Relaxed structures: P4/mmm Sr2Nb5O9(001) on P4/mmm Ba2Nb5O9(001)

1 cell of Sr2Nb5O9(001) on 1 of Ba2Nb5O9(001), with [010] along [100]; the film is strained by +0.7% and +0.7% in the plane and −0.3% along its normal. The learned potential PET-MAD placed the film on the substrate, for up to three pairs of terminations. DFT then relaxed up to 6 Å on each side of the interface, with the rest of the substrate held and the rest of the film rigid, and the same atoms of each slab alone.

The interface (2 Ba, 10 Nb, 18 O and 2 Sr atoms), relaxed in r2SCAN+rVV10:
32
Lattice="4.1681 0 0 0 4.1681 0 0 0 35.84" pbc="T T F"
O 2.078 2.077 6.831
Ba 0.007 4.166 6.963
Nb 2.084 2.082 8.809
O 4.167 2.082 8.792
O 2.086 4.165 8.792
O 2.082 2.081 10.782
Ba 0.001 4.167 10.932
O 4.168 2.083 12.809
O 2.084 4.167 12.809
Nb 2.083 2.082 12.927
Nb 4.167 2.083 14.925
O 0 4.167 14.915
Nb 2.084 4.167 14.925
Nb 2.084 2.083 16.895
O 0 2.083 17.051
O 2.083 4.167 17.051
Sr 0.002 4.165 18.901
O 2.083 2.084 18.963
Nb 2.084 2.082 20.896
O 4.168 2.083 20.897
O 2.084 4.167 20.897
O 2.083 2.084 22.832
Sr 0.001 4.164 22.903
O 4.166 2.082 24.735
O 2.084 4.165 24.735
Nb 2.085 2.082 24.888
O 0.001 4.164 26.804
Nb 4.167 2.08 26.922
Nb 2.086 4.158 26.921
Nb 2.088 2.088 28.855
O 4.167 2.082 28.974
O 2.081 4.167 28.976

The strained slab of P4/mmm Sr2Nb5O9(001) alone (5 Nb, 9 O and 2 Sr atoms), relaxed in r2SCAN+rVV10:
16
Lattice="4.1681 0 0 0 4.1681 0 0 0 24" pbc="T T F"
O 1.952 2.099 6.99
Sr 0.196 0.005 7.317
O 2.194 0.01 8.901
O 0.037 2.092 8.921
Nb 2.184 2.091 8.914
O 2.07 2.095 10.857
Sr 0.015 0.001 11.149
O 2.081 0.004 12.789
O 4.163 2.089 12.788
Nb 2.081 2.089 12.942
O 4.165 0.004 14.858
Nb 4.163 2.088 14.976
Nb 2.082 4.166 14.975
Nb 2.085 2.096 16.909
O 2.078 0.007 17.029
O 4.163 2.09 17.027

The interface (2 Ba, 10 Nb, 18 O and 2 Sr atoms), relaxed in r2SCAN+rVV10:
32
Lattice="4.1681 0 0 0 4.1681 0 0 0 35.84" pbc="T T F"
O 2.082 0.002 6.777
O 0.001 2.089 6.779
Nb 2.091 2.091 6.894
Nb 0.001 2.083 8.834
Nb 2.087 4.161 8.835
O 0.002 4.167 8.941
Nb 2.086 2.085 10.893
O 2.084 0 11.005
O 0 2.084 11.005
Ba 0.001 0.001 12.952
O 2.085 2.086 13.012
O 2.085 0.002 14.986
O 0.001 2.086 14.986
Nb 2.085 2.086 14.987
Ba 0.001 0.002 17.019
O 2.085 2.086 16.955
O 2.086 0.002 18.975
O 0.001 2.086 18.975
Nb 2.085 2.086 19.086
O 0.001 0.003 21.092
Nb 2.085 0.002 21.076
Nb 0.002 2.087 21.076
Nb 2.084 2.086 23.05
O 2.086 0.002 23.219
O 0 2.087 23.219
Sr 0.009 0.007 24.895
O 2.078 2.082 25.137
O 2.101 0.001 27.091
O 0.004 2.09 27.09
Nb 2.097 2.089 27.089
Sr 0.039 0.011 28.674
O 2.048 2.07 29.029

The strained slab of P4/mmm Sr2Nb5O9(001) alone (5 Nb, 9 O and 2 Sr atoms), relaxed in r2SCAN+rVV10:
16
Lattice="4.1681 0 0 0 4.1681 0 0 0 24" pbc="T T F"
O 2.085 0.004 6.999
O 0.001 2.087 6.999
Nb 2.085 2.088 7.094
Nb 2.085 0.004 9.042
Nb 0.002 2.088 9.042
O 0.001 0.004 9.115
Nb 2.084 2.087 11.062
O 2.085 0.003 11.214
O 0 2.088 11.214
Sr 0.008 0.008 12.894
O 2.077 2.083 13.136
O 2.101 0.002 15.09
O 0.004 2.091 15.089
Nb 2.096 2.09 15.088
Sr 0.038 0.012 16.673
O 2.047 2.071 17.028

The interface (2 Ba, 10 Nb, 18 O and 2 Sr atoms), relaxed in r2SCAN+rVV10:
32
Lattice="4.1681 0 0 0 4.1681 0 0 0 35.84" pbc="T T F"
O 2.078 2.077 6.689
Ba 0.007 4.166 6.82
O 4.167 2.082 8.649
O 2.086 4.165 8.649
Nb 2.084 2.082 8.666
O 2.082 2.081 10.64
Ba 0.001 4.167 10.789
O 4.167 2.083 12.66
O 2.083 4.167 12.683
Nb 2.083 2.083 12.789
Nb 4.166 2.083 14.803
Nb 2.082 4.167 14.802
O 4.166 4.167 14.772
Nb 2.081 2.083 16.814
O 4.165 2.083 16.838
O 2.081 4.167 16.911
O 2.078 2.085 19.043
O 4.161 0.001 19.118
Nb 2.077 0 19.151
Nb 4.162 0 21.145
Nb 2.077 2.085 21.145
O 4.161 2.084 21.205
Nb 2.075 0 23.135
O 4.16 0.001 23.315
O 2.077 2.084 23.288
Sr 0 2.089 24.979
O 2.069 4.163 25.222
Nb 2.088 0.003 27.174
O 4.164 0.004 27.175
O 2.092 2.083 27.175
Sr 0.03 2.093 28.758
O 2.039 4.152 29.113
